Relaxed structures from a DFT study of As on Al's site in Al (Fm-3m)

They can include metastable forms and reference structures, such as a clean host or a free molecule. Learned potentials proposed many of the starting structures, and made any amorphous part.

A periodic cell (Al215As), relaxed in r2SCAN:
216
Lattice="0 11.9864 11.9864 11.9864 0 11.9864 11.9864 11.9864 0" pbc="T T T"
As 0 0 0
Al 2.016 2.016 0
Al 3.998 3.998 0
Al 5.993 5.993 0
Al 7.988 7.988 0
Al 9.97 9.97 0
Al 2.016 0 2.016
Al 0 2.016 2.016
Al 4 2.002 2.002
Al 2.002 4 2.002
Al 9.985 7.987 2.002
Al 7.987 9.985 2.002
Al 11.986 9.97 2.016
Al 9.97 11.986 2.016
Al 3.998 0 3.998
Al 2.002 2.002 4
Al 0 3.998 3.998
Al 3.998 3.998 3.998
Al 5.993 5.993 3.995
Al 7.989 7.989 3.998
Al 11.986 7.988 3.998
Al 9.985 9.985 4
Al 7.988 11.986 3.998
Al 11.986 11.986 3.984
Al 5.993 0 5.993
Al 5.993 3.995 5.993
Al 0 5.993 5.993
Al 3.995 5.993 5.993
Al 7.991 5.993 5.993
Al 11.986 5.993 5.993
Al 5.993 7.991 5.993
Al 9.989 7.991 5.995
Al 13.984 7.991 5.995
Al 7.991 9.989 5.995
Al 11.986 9.989 5.991
Al 15.982 9.989 5.995
Al 5.993 11.986 5.993
Al 9.989 11.986 5.991
Al 13.984 11.986 5.991
Al 7.991 13.984 5.995
Al 11.986 13.984 5.991
Al 15.982 13.984 5.995
Al 9.989 15.982 5.995
Al 13.984 15.982 5.995
Al 7.988 0 7.988
Al 9.985 2.002 7.987
Al 7.989 3.998 7.989
Al 11.986 3.998 7.988
Al 5.993 5.993 7.991
Al 9.989 5.995 7.991
Al 13.984 5.995 7.991
Al 0 7.988 7.988
Al 3.998 7.989 7.989
Al 7.992 7.992 7.992
Al 11.986 7.992 7.992
Al 15.981 7.992 7.992
Al 2.002 9.985 7.987
Al 5.995 9.989 7.991
Al 9.989 9.989 7.992
Al 13.984 9.989 7.992
Al 17.978 9.989 7.991
Al 3.998 11.986 7.988
Al 7.992 11.986 7.992
Al 11.986 11.986 7.988
Al 15.981 11.986 7.992
Al 5.995 13.984 7.991
Al 9.989 13.984 7.992
Al 13.984 13.984 7.992
Al 17.978 13.984 7.991
Al 7.992 15.981 7.992
Al 11.986 15.981 7.992
Al 15.981 15.981 7.992
Al 9.989 17.978 7.991
Al 13.984 17.978 7.991
Al 9.97 0 9.97
Al 7.987 2.002 9.985
Al 11.986 2.016 9.97
Al 9.985 4 9.985
Al 7.991 5.995 9.989
Al 11.986 5.991 9.989
Al 15.982 5.995 9.989
Al 2.002 7.987 9.985
Al 5.995 7.991 9.989
Al 9.989 7.992 9.989
Al 13.984 7.992 9.989
Al 17.978 7.991 9.989
Al 0 9.97 9.97
Al 4 9.985 9.985
Al 7.992 9.989 9.989
Al 11.986 9.989 9.989
Al 15.981 9.989 9.989
Al 2.016 11.986 9.97
Al 5.991 11.986 9.989
Al 9.989 11.986 9.989
Al 13.984 11.986 9.989
Al 17.982 11.986 9.989
Al 7.992 13.984 9.989
Al 11.986 13.984 9.989
Al 15.981 13.984 9.989
Al 5.995 15.982 9.989
Al 9.989 15.981 9.989
Al 13.984 15.981 9.989
Al 17.978 15.982 9.989
Al 7.991 17.978 9.989
Al 11.986 17.982 9.989
Al 15.982 17.978 9.989
Al 9.97 2.016 11.986
Al 7.988 3.998 11.986
Al 11.986 3.984 11.986
Al 5.993 5.993 11.986
Al 9.989 5.991 11.986
Al 13.984 5.991 11.986
Al 3.998 7.988 11.986
Al 7.992 7.992 11.986
Al 11.986 7.988 11.986
Al 15.981 7.992 11.986
Al 2.016 9.97 11.986
Al 5.991 9.989 11.986
Al 9.989 9.989 11.986
Al 13.984 9.989 11.986
Al 17.982 9.989 11.986
Al 3.984 11.986 11.986
Al 7.988 11.986 11.986
Al 11.986 11.986 11.986
Al 15.984 11.986 11.986
Al 19.989 11.986 11.986
Al 5.991 13.984 11.986
Al 9.989 13.984 11.986
Al 13.984 13.984 11.986
Al 17.982 13.984 11.986
Al 7.992 15.981 11.986
Al 11.986 15.984 11.986
Al 15.981 15.981 11.986
Al 9.989 17.982 11.986
Al 13.984 17.982 11.986
Al 11.986 19.989 11.986
Al 7.991 5.995 13.984
Al 11.986 5.991 13.984
Al 15.982 5.995 13.984
Al 5.995 7.991 13.984
Al 9.989 7.992 13.984
Al 13.984 7.992 13.984
Al 17.978 7.991 13.984
Al 7.992 9.989 13.984
Al 11.986 9.989 13.984
Al 15.981 9.989 13.984
Al 5.991 11.986 13.984
Al 9.989 11.986 13.984
Al 13.984 11.986 13.984
Al 17.982 11.986 13.984
Al 7.992 13.984 13.984
Al 11.986 13.984 13.984
Al 15.981 13.984 13.984
Al 19.973 13.988 13.988
Al 5.995 15.982 13.984
Al 9.989 15.981 13.984
Al 13.984 15.981 13.984
Al 17.978 15.982 13.984
Al 21.971 15.986 13.988
Al 7.991 17.978 13.984
Al 11.986 17.982 13.984
Al 15.982 17.978 13.984
Al 13.988 19.973 13.988
Al 15.986 21.971 13.988
Al 9.989 5.995 15.982
Al 13.984 5.995 15.982
Al 7.992 7.992 15.981
Al 11.986 7.992 15.981
Al 15.981 7.992 15.981
Al 5.995 9.989 15.982
Al 9.989 9.989 15.981
Al 13.984 9.989 15.981
Al 17.978 9.989 15.982
Al 7.992 11.986 15.981
Al 11.986 11.986 15.984
Al 15.981 11.986 15.981
Al 5.995 13.984 15.982
Al 9.989 13.984 15.981
Al 13.984 13.984 15.981
Al 17.978 13.984 15.982
Al 21.971 13.988 15.986
Al 7.992 15.981 15.981
Al 11.986 15.981 15.981
Al 15.981 15.981 15.981
Al 19.975 15.984 15.984
Al 9.989 17.978 15.982
Al 13.984 17.978 15.982
Al 17.98 17.98 15.981
Al 15.984 19.975 15.984
Al 13.988 21.971 15.986
Al 9.989 7.991 17.978
Al 13.984 7.991 17.978
Al 7.991 9.989 17.978
Al 11.986 9.989 17.982
Al 15.982 9.989 17.978
Al 9.989 11.986 17.982
Al 13.984 11.986 17.982
Al 7.991 13.984 17.978
Al 11.986 13.984 17.982
Al 15.982 13.984 17.978
Al 9.989 15.982 17.978
Al 13.984 15.982 17.978
Al 17.98 15.981 17.98
Al 15.981 17.98 17.98
Al 19.978 17.98 17.98
Al 17.98 19.978 17.98
Al 11.986 11.986 19.989
Al 13.988 13.988 19.973
Al 15.984 15.984 19.975
Al 17.98 17.98 19.978
Al 19.975 19.975 19.975
Al 21.971 21.971 19.973
Al 15.986 13.988 21.971
Al 13.988 15.986 21.971
Al 21.971 19.973 21.971
Al 19.973 21.971 21.971
